Relaxed structures: amorphous Si70Ba25Al5 oxynitride with 65% N

A learned potential made each cell by melting and quenching, and DFT then relaxed it at 0 K.

A cell of the glass, with its volume free (Al2Ba11N36O20Si30), relaxed in r2SCAN+rVV10:
99
Lattice="11.2769 0 0 0 11.2769 0 0 0 11.2769" pbc="T T T"
Si 4.356 0.839 0.175
N 11.177 2.053 0.194
Ba 8.576 4.35 0.166
Si 9.69 0.929 0.336
N 8.138 1.504 0.337
N 2.759 1.652 0.394
O 6.545 5.976 0.778
Si 5.45 7.105 0.864
N 1.419 10.154 1.075
Si 10.95 10.182 1.125
O 6.649 3.345 1.541
N 5.881 8.702 1.521
N 5.407 0.925 1.609
O 4.063 6.43 1.552
N 10.246 8.723 1.583
Si 7.019 1.761 1.653
N 1.308 7.092 1.747
N 10.147 5.871 1.92
N 10.342 0.365 1.982
Si 11 2.005 1.954
Si 2.671 1.9 2.101
Si 10.985 7.337 2.302
Si 2.763 6.986 2.411
O 3.527 3.171 2.486
Si 2.308 10.15 2.505
O 1.162 2.091 2.714
N 9.978 3.105 2.662
O 3.376 8.751 2.674
N 3.12 0.342 2.863
Si 5.127 8.786 3.025
O 7.491 1.253 3.132
Si 10.183 4.681 3.077
Ba 8.313 10.096 3.089
Si 4.825 0.553 3.207
Ba 5.36 4.643 3.365
O 1.181 9.884 3.654
N 5.335 10.293 3.81
O 2.986 6.262 3.855
N 5.424 7.521 4.091
N 11.04 7.527 4.09
O 4.918 1.514 4.552
O 8.426 7.05 4.649
N 10.17 4.977 4.724
Si 0.759 8.725 4.762
Ba 0.695 0.895 5.082
Si 9.918 6.625 5.087
Al 3.737 7.354 5.077
Al 6.932 7.576 5.261
O 2.198 8.239 5.339
Ba 8.23 3.017 5.427
O 7.234 9.357 5.419
Si 5.75 9.96 5.429
Ba 1.404 5.189 5.813
N 6.197 4.681 5.853
N 11.239 9.567 5.98
O 4.639 8.897 6.077
Si 4.793 1.276 6.235
O 5.584 11.118 6.498
N 0.903 2.764 6.733
N 3.868 6.556 6.745
N 3.184 1.175 6.771
N 10.314 6.943 6.86
Si 5.303 3.764 7.02
N 5.888 2.228 7.055
N 6.602 7.262 7.072
Si 5 7.729 7.245
Si 10.588 8.656 7.206
N 3.504 3.886 7.287
Si 6.821 5.547 7.254
Si 2.435 2.524 7.517
N 8.336 4.932 7.539
Ba 2.451 9.987 7.553
Si 3.896 5.41 8.04
Si 9.721 5.597 8.101
Si 0.081 2.672 8.238
O 10.767 4.28 8.392
N 5.574 4.92 8.355
O 4.345 8.488 8.501
N 10.424 1.242 8.575
N 10.47 9.457 8.627
Ba 7.15 0.809 9.021
N 1.624 2.616 9.164
Si 10.895 11.003 9.302
N 3.163 6.005 9.418
O 9.743 6.334 9.545
Si 3.542 7.632 9.736
N 1.341 11.221 9.861
N 2.167 8.531 10.055
O 5.112 1.624 10.281
Si 1.405 1.596 10.544
Ba 8.638 8.403 10.542
O 6.594 10.043 10.463
Ba 0.798 6.051 10.627
N 4.895 7.821 10.74
Si 2.221 10.018 10.823
N 10.147 10.737 10.88
Ba 4.6 4.021 11.03
Si 5.326 9.427 11.201
N 3.924 10.458 11.172

A cell of the glass, with its volume free (Al2Ba10N36O19Si30), relaxed in r2SCAN+rVV10:
97
Lattice="11.2862 0 0 0 11.2862 0 0 0 11.2862" pbc="T T T"
N 1.929 4.825 0.11
O 2.646 7.499 0.264
O 5.665 0.1 0.424
O 10.233 1.632 0.388
N 7.439 2.471 0.56
Si 1.73 6.31 0.847
O 9.069 5.279 0.898
Si 7.442 5.401 0.884
N 6.875 7.029 0.871
Ba 4.394 4.949 1.012
N 11.275 6.66 0.996
Si 4.596 1.123 1.063
Si 6.814 10.308 1.092
N 11.036 10.487 1.111
Al 8.747 1.466 1.317
Ba 1.438 2.323 1.339
N 8.267 11.04 1.64
O 3.273 0.473 1.668
Si 6.92 2.899 2.146
N 5.401 2.073 2.245
Si 9.774 10.338 2.244
N 6.887 4.614 2.327
Si 6.384 7.806 2.424
N 6.056 9.448 2.375
O 9.574 8.696 2.466
N 1.888 6.225 2.588
Si 0.279 6.51 2.697
O 8.232 2.249 2.944
N 5.266 6.695 3.106
O 3.225 3.196 3.387
Ba 3.075 9.968 3.531
N 7.711 7.179 3.554
Si 4.446 2.192 3.697
Si 6.63 5.8 3.679
Si 9.284 7.765 3.744
N 9.868 11.064 3.828
N 10.606 6.603 4.051
Ba 6.872 0.115 4.391
O 4.191 0.778 4.389
O 5.786 2.839 4.491
Ba 3.387 5.519 4.566
Ba 9.981 2.088 5.212
N 9.701 8.569 5.224
Si 10.252 10.222 5.243
N 6.624 5.268 5.254
O 0.641 10.059 5.293
Si 6.213 3.771 5.761
Si 10.844 7.352 5.841
N 1.187 7.695 6.382
N 3.077 10.074 6.429
Ba 7.426 7.443 6.601
Si 1.55 9.454 6.582
N 7.387 2.766 6.676
N 9.633 11.008 6.654
N 4.942 3.496 6.902
N 3.23 5.786 7.013
N 5.603 0.54 7.125
N 10.007 6.699 7.097
Al 3.834 0.189 7.193
Si 5.899 2.123 7.519
N 10.103 3.882 7.548
Si 2.114 6.81 7.689
Si 8.385 3.549 7.816
Si 4.187 4.74 7.858
O 0.635 9.997 7.877
N 0.077 1.365 8.05
Si 10.646 11.066 8.033
N 8.016 5.17 8.162
Si 9.764 5.519 8.182
O 5.384 5.653 8.504
O 2.56 8.059 8.602
N 3.12 1.284 8.681
Si 10.587 2.767 8.781
O 1.319 5.78 8.792
Si 1.448 1.513 9.131
Ba 7.549 11.123 9.068
N 3.451 3.988 9.246
Si 6.818 5.772 9.231
N 5.905 2.408 9.268
N 8.699 2.637 9.271
N 7.027 7.412 9.355
Si 4.132 2.431 9.574
N 0.823 3.126 9.566
N 10.084 10.833 9.632
Si 1.84 4.523 9.745
O 10.216 5.645 9.79
Ba 4.463 8.598 10.126
Ba 0.514 8.677 10.184
Si 7.268 3.036 10.298
O 1.117 0.597 10.487
N 6.886 4.737 10.642
Si 7.589 7.968 10.83
N 7.054 9.502 10.946
O 9.231 7.696 10.96
Si 10.816 0.177 11.05
O 4.016 2.214 11.208
Si 9.957 6.278 11.277

A cell of the glass, with its volume free (Al2Ba11N36O20Si30), relaxed in r2SCAN+rVV10:
99
Lattice="11.4573 0 0 0 11.4573 0 0 0 11.4573" pbc="T T T"
Ba 1.74 10.183 0.202
N 1.768 1.839 0.327
N 10.624 3.209 0.326
Si 0.107 1.759 0.526
Ba 6.467 3.536 0.582
N 10.568 9.083 0.7
Ba 8.343 11.366 0.877
Ba 1.909 4.668 1.024
O 4.165 3.558 1.912
Si 10.325 3.476 2.023
O 3.875 6.099 2.033
Ba 5.952 7.642 2.097
N 11.101 1.836 2.185
N 8.637 3.374 2.295
Si 10.103 9.025 2.329
O 3.182 10.228 2.363
Ba 4.35 1.095 2.457
O 8.488 9.219 2.476
O 6.978 1.283 2.827
N 11.041 4.849 2.759
Si 4.63 4.871 2.775
N 6.308 5.011 2.845
O 10.654 7.634 3.008
N 10.903 10.376 3.084
Si 10.885 0.712 3.416
Si 7.814 4.54 3.363
Si 8.217 2.091 3.535
Si 10.374 6.131 3.643
N 8.651 5.996 3.841
Si 3.264 9.69 3.893
N 9.407 1.063 4.131
N 4.253 8.407 4.189
O 4.058 4.807 4.335
N 0.834 0.528 4.431
O 1.707 9.237 4.369
Si 0.495 10.298 4.448
O 3.345 2.357 4.559
N 7.992 3.382 4.645
O 6.486 7.49 4.836
Ba 8.377 10.163 4.912
N 3.647 11.085 4.967
Al 2.409 1.019 5.204
O 11 6.432 5.229
Si 7.768 6.584 5.188
Si 4.173 3.52 5.372
O 5.703 3.065 5.632
Ba 2.344 6.407 5.61
Si 5.222 8.359 5.561
O 11.013 10.049 5.768
N 6.047 9.873 6.014
Si 7.184 3.618 6.112
N 8.704 7.558 6.285
Si 4.696 10.783 6.251
N 7.341 5.368 6.362
Ba 10.457 2.158 6.576
Si 10.36 7.138 6.588
N 3.56 4.006 6.82
N 2.265 1.378 6.992
N 4.39 7.864 6.992
N 0.867 3.853 7.253
O 11.343 8.22 7.307
N 7.859 2.821 7.38
Si 2.35 3.02 7.439
Si 0.135 9.912 7.351
N 1.825 10.021 7.488
Si 8.212 6.303 7.552
N 9.923 6.085 7.88
N 4.229 10.922 7.881
Si 2.549 0.036 7.965
Al 3.386 9.038 8.015
N 10.802 11.071 8.25
Ba 4.767 5.607 8.535
Si 1.178 4.443 8.797
N 2.056 5.907 8.826
Ba 6.855 9.482 8.767
N 7.309 6.699 8.881
Si 7.99 2.69 9.007
N 2.358 3.189 9.279
N 9.625 2.05 9.387
Si 10.576 6.139 9.441
O 2.277 0.429 9.543
Si 1.815 7.357 9.517
Si 10.046 0.319 9.564
N 2.943 8.508 9.734
N 6.727 1.915 9.816
N 11.254 4.638 9.781
O 8.73 10.903 9.939
N 8.415 4.208 9.988
N 0.184 7.447 10.031
Si 5.551 0.887 10.2
Si 2.571 1.867 10.321
Si 10.009 3.524 10.254
Si 7.854 5.902 10.277
O 4.211 1.655 10.7
N 9.396 6.647 10.667
O 5.804 10.937 10.877
O 10.917 0.497 11.076
Si 10.425 7.883 11.117
O 6.715 5.969 11.393

A cell of the glass, with its volume free (Al3Ba11N37O20Si30), relaxed in r2SCAN+rVV10:
101
Lattice="11.1187 0 0 0 11.1187 0 0 0 11.1187" pbc="T T T"
Si 0.029 2.973 0.129
Ba 6.955 10.185 0.125
N 0.357 1.163 0.288
Al 8.008 7.085 0.502
N 9.522 3.098 0.629
N 7.774 5.303 0.583
O 10.498 5.482 0.563
Si 3.312 9.069 0.797
Si 0.12 6.842 1.066
N 3.668 7.441 1.143
N 4.385 10.367 1.235
N 3.211 1.909 1.292
Si 2.864 3.726 1.288
Si 9.206 4.649 1.294
O 6.762 7.931 1.337
N 9.755 7.944 1.253
N 1.189 3.291 1.385
O 1.799 9.513 1.375
Si 4.51 0.88 1.504
Si 1.509 1.587 1.496
N 5.964 1.612 1.778
O 8.334 10.161 2.227
Si 2.816 6.587 2.342
N 1.143 6.781 2.347
N 3.252 4.837 2.623
Si 9.352 8.987 2.604
Si 1.165 10.082 2.727
N 1.432 0.626 2.906
Ba 9.342 1.453 2.893
N 9.463 4.822 2.944
Ba 6.03 5.906 2.906
O 10.712 9.833 2.951
Si 6.126 2.266 3.4
Ba 5.974 9.579 3.438
N 7.12 3.57 3.72
O 3.508 7.313 3.735
O 4.53 2.872 3.898
O 8.973 8.061 3.888
O 1.821 9.43 4.027
N 6.829 0.982 4.245
Si 3.173 3.918 4.164
Si 8.479 4.402 4.229
N 1.668 2.991 4.28
Si 1.851 1.269 4.474
Ba 10.954 6.168 4.557
Si 2.793 8.367 4.721
N 7.984 5.817 5.127
O 0.289 1.218 5.223
Si 0.326 2.889 5.449
N 9.738 3.41 5.354
Al 8.019 8.017 5.435
O 3.911 9.299 5.429
O 8.059 9.932 5.374
N 3.061 0.737 5.456
N 3.281 4.71 5.626
O 6.181 7.943 5.631
Si 7.314 0.266 5.662
O 1.778 7.594 5.694
Si 4.072 10.793 6.177
Ba 5.459 3.072 6.446
N 5.78 11.028 6.389
Ba 10.967 10.155 6.592
N 8.255 1.274 6.836
Si 8.842 2.943 6.829
Si 7.666 5.752 6.8
N 1.064 3.257 6.956
Si 2.486 4.306 7.071
N 8.537 7.309 7.179
Si 5.6 7.683 7.166
Al 2.268 7.2 7.303
N 7.809 4.171 7.393
O 6.137 6.14 7.458
O 1.753 5.643 7.767
N 3.981 7.71 7.756
N 3.996 10.523 7.961
Si 5.785 10.494 8.035
O 9.854 2.894 8.097
O 3.591 3.703 8.106
N 8.855 9.974 8.09
N 1.582 8.683 8.195
N 6.356 8.817 8.282
Si 8.266 0.369 8.421
Si 0.314 2.549 8.374
Si 8.131 8.513 8.383
Si 3.258 9.105 8.534
N 0.548 0.876 8.57
N 6.62 0.486 8.997
Ba 10.374 5.512 8.971
Ba 3.076 1.735 9.536
O 9.182 0.842 9.792
N 0.659 3.434 9.754
Si 1.233 8.825 9.871
Si 10.833 0.41 9.974
N 8.597 7.974 10.009
Ba 4.609 6.127 10.051
N 2.912 9.183 10.231
N 10.967 9.842 10.212
Ba 7.332 2.96 10.455
N 0.437 7.482 10.585
Si 10.07 8.487 10.705
O 3.623 4.184 11.084

A cell of the glass, with its volume free (Al2Ba11N38O19Si31), relaxed in r2SCAN+rVV10:
101
Lattice="11.2723 0 0 0 11.2723 0 0 0 11.2723" pbc="T T T"
N 2.989 7.336 0.18
N 2.866 10.253 0.152
Ba 6.781 6.927 0.298
O 0.027 9.108 0.315
N 0.675 0.906 0.707
O 6.638 3.891 0.828
N 2.373 4.894 0.783
Ba 9.788 4.946 0.872
N 9.911 2.359 1.142
Si 1.897 11.081 1.215
Si 3.327 6.122 1.535
O 4.277 2.982 1.74
N 4.942 5.786 1.809
Si 10.833 9.458 1.81
Si 5.502 4.173 1.914
N 9.675 10.787 1.875
Si 10.666 1.088 1.993
Ba 4.714 9.7 2.043
O 8.096 6.222 2.414
O 7.7 8.789 2.417
N 1 10.121 2.477
N 2.667 0.716 2.608
O 10.262 8.144 2.584
Si 8.238 10.286 2.572
N 5.421 0.729 2.803
Si 4.097 1.721 2.911
Ba 1.529 3.705 2.973
O 2.614 6.348 2.991
N 0.099 1.348 3.51
N 6.298 4.056 3.477
Si 1.309 0.147 3.637
Si 7.608 5.171 3.6
Al 8.788 7.53 3.559
O 9.146 4.47 3.795
N 7.685 11.059 3.914
Ba 1.145 7.851 4.206
O 3.49 9.022 4.301
N 3.894 2.721 4.35
Al 5.983 0.481 4.493
Ba 4.651 6.673 4.612
Si 5.461 3.256 4.837
N 7.3 6.306 4.832
O 8.862 8.782 4.919
N 10.11 6.708 5.025
Ba 9.075 2.131 5.158
Si 9.923 5.028 5.244
Si 8.575 10.39 5.214
O 6.403 1.996 5.296
N 1.657 10.857 5.285
O 11.265 4.109 5.36
N 10.056 11.002 5.452
Si 3.219 9.977 5.583
N 4.689 10.901 5.785
N 5.65 4.444 6.107
Si 9.822 7.977 6.131
Si 7.264 5.286 6.23
Ba 1.84 2.305 6.299
Si 0.126 10.649 6.342
N 8.772 4.554 6.437
N 7.416 10.666 6.417
N 11.264 8.902 6.709
Si 5.81 10.27 6.869
N 5.673 8.519 6.978
N 2.861 8.937 6.989
N 1.247 6.564 7.208
O 3.181 4.253 7.386
N 8.657 7.959 7.355
Si 4.857 4.872 7.598
Si 1.342 8.219 7.619
N 0.228 0.457 7.669
N 4.048 6.462 7.722
Si 7.007 7.68 7.741
N 6.75 5.986 7.766
Si 4.195 8.171 7.834
O 8.677 1.338 7.906
Si 2.51 5.732 7.867
Si 7.777 11.222 7.984
N 6.138 10.935 8.516
Si 10.088 0.516 8.559
Ba 10.416 5.077 8.579
N 9.048 10.403 8.815
Si 8.861 8.71 8.948
N 5.424 4.093 9.025
Si 6.946 4.785 9.083
N 7.135 8.443 9.29
O 2.187 5.342 9.435
N 1.477 8.477 9.394
N 4.355 8.868 9.431
Si 5.918 9.666 9.723
N 9.872 7.724 9.762
O 10.102 1.294 9.971
N 8.263 4.74 10.004
O 0.437 3.31 10.395
Si 0.077 8.044 10.367
Ba 3.179 2.987 10.467
Si 2.907 8.851 10.476
Si 1.97 6.027 10.906
O 0.411 6.511 10.98
Si 11.016 2.044 11.091
Ba 7.467 1.777 11.168
O 6.215 10.134 11.219

A cell of the glass, with its volume free (Al2Ba11N36O20Si30), relaxed in r2SCAN+rVV10:
99
Lattice="11.4227 0 0 0 11.4227 0 0 0 11.4227" pbc="T T T"
N 7.897 1.173 0.175
N 9.143 7.131 0.237
O 9.213 9.991 0.209
Si 3.284 6.678 0.645
O 0.442 7.387 0.596
N 3.693 8.251 0.773
Si 6.261 1.707 0.909
Si 8.516 8.68 0.856
N 4.81 0.785 1.096
Ba 1.537 9.577 1.118
Ba 10.471 0.982 1.461
N 1.961 0.751 1.734
Ba 5.754 4.874 1.934
O 2.585 5.84 1.905
Si 3.514 1.442 2.018
N 3.437 3.202 1.981
N 6.647 2.504 2.352
N 8.187 8.851 2.426
Ba 5.588 9.646 2.44
Si 2.337 4.335 2.476
Ba 9.753 5.162 2.846
N 9.364 2.347 3.33
Si 1.764 0.492 3.404
N 1.008 4.215 3.411
Si 7.677 2.064 3.604
O 3.393 1.014 3.759
O 1.533 10.37 3.849
O 7.604 0.391 3.853
Si 8.474 8.313 3.963
N 0.644 1.525 4.174
O 7.436 5.173 4.171
O 9.788 7.387 4.152
N 4.761 5.884 4.296
Si 10.363 1.785 4.577
N 6.913 7.712 4.56
Si 0.869 3.182 4.735
Si 6.355 6.152 4.871
O 5.621 10.097 4.973
O 7.202 2.56 5.098
Ba 4.751 2.886 5.228
N 8.355 9.593 5.152
Si 8.309 11.271 5.224
O 9.844 0.417 5.291
O 1.909 6.066 5.286
Si 3.569 6.554 5.286
O 3.414 8.12 5.524
Ba 0.285 8.292 5.515
Si 6.717 9.083 5.528
N 10.759 3.076 5.623
Ba 3.463 10.557 5.866
N 1.824 3.41 6.176
Si 2.116 5.023 6.58
Ba 8.488 4.121 6.663
N 3.732 5.449 6.701
N 6.404 6.046 6.699
N 7.631 0.078 6.805
Al 0.32 2.722 7.216
N 6.698 8.859 7.259
N 10.366 6.616 7.46
Si 5.034 5.569 7.681
Si 7.822 10.086 7.799
O 1.352 5.508 7.931
Si 6.673 7.29 7.926
N 9.384 9.361 7.938
N 5.328 1.592 8.093
Si 6.912 0.917 8.15
N 0.893 1.281 8.227
O 0.641 9.962 8.274
N 10.727 3.799 8.363
Si 11.192 5.471 8.381
Si 9.528 7.69 8.391
O 3.147 10.727 8.392
Si 1.689 11.225 8.679
N 5.237 6.899 8.827
N 7.628 2.389 8.864
N 5.201 4.364 8.887
N 8.023 7.161 9.009
Si 10.589 9.945 8.988
Si 5.874 2.823 9.141
N 7.263 10.914 9.204
N 10.214 0.002 9.744
O 10.603 8.247 9.705
Si 0.102 1.147 9.799
Ba 4.864 9.593 9.975
Si 10.519 3.81 10.092
N 10.952 5.541 10.127
Si 5.232 5.675 10.139
O 1.381 0.088 10.307
Si 7.824 2.571 10.579
Ba 2.922 2.928 10.606
Al 8.494 11.205 10.556
N 11.419 2.522 10.75
Si 7.669 6.972 10.718
O 9.012 3.69 10.803
N 6.094 2.84 10.926
N 3.788 5.513 11
Si 10.728 7.001 11.011
N 6.614 5.779 11.054
O 7.109 8.477 11.331
